Crystal record: CuHg2InS4 (Cm)

CuHg2InS4 was derived from CuHg2InSe4 (Cm; itself a constructed crystal) by replacing Se by S.

We optimised the atoms and lattice with plane-wave PBEsol in our DFT code, keeping the symmetry. We then ran the hybrid HSE06 (VASP) on the result. For comparison we relaxed it with the machine-learned potential MACE-MPA-0.

Computing times, on virtual CPUs of a shared AMD EPYC server
Method | k-points | One run
PBEsol (our DFT code) | 6×4×6 | 76 s on 1 CPU
r2SCAN (our DFT code) | 6×4×6 | 71 s on 1 CPU
HSE06 (VASP) | 3×2×3 | not given
HISS (our DFT code) | 4×3×4 | 1.7 min on 2 CPUs
MACE-MPA-0 | n/a | under 1 s on 1 CPU
One run is the wall time to compute the 8-atom cell from scratch, at fixed geometry with those k-points, plus any analysis of its bands, orbitals and charges, which differs between methods. Semilocal runs correct the energies, forces and stresses of HISS (our DFT code) for a coarse k-mesh, and a single run's time leaves them out.

Spin-orbit coupling is left out of the properties listed below, though the crystal holds Hg. The formation energy's elemental references include the S8 molecule.

The crystal is monoclinic (Cm). Its primitive cell in fractional coordinates:
a, b, c = 4.004, 6.905, 7.736 Å; α, β, γ = 116.43°, 105°, 90°
Cu 0.9991 0.0036 0.9983
S 0.9459 0.2717 0.8918
S 0.6903 0.6991 0.3806
S 0.45 0.8179 0.9001
S 0.1706 0.178 0.3411
In 0.5044 0.527 0.0089
Hg 0.7534 0.1136 0.5068
Hg 0.2636 0.5826 0.5272

In has 4 S at 2.47 to 2.54 Å; Cu has 4 S at 2.27 to 2.33 Å; Hg has 4 S at 2.48 to 2.58 Å.

Property | Method and value
Band gap (eV) | PBEsol gives 0.00, HSE06 gives 0.74
Formation energy (eV/atom) | PBEsol gives −0.335, MACE-MPA-0 gives −0.293
Volume per atom (Å³) | PBEsol gives 22.92, MACE-MPA-0 gives 24.37
Bulk modulus (GPa) | PBEsol gives 64, MACE-MPA-0 gives 50
Shear modulus (GPa) | PBEsol gives 20, MACE-MPA-0 gives 17
Debye temperature from elasticity (K) | PBEsol gives 207, MACE-MPA-0 gives 194

It has no band gap in PBEsol. The hybrid HISS in our DFT code disagrees on the band gap, giving 1.22 eV.

At 0 K, PBEsol finds no imaginary vibration at the zone centre.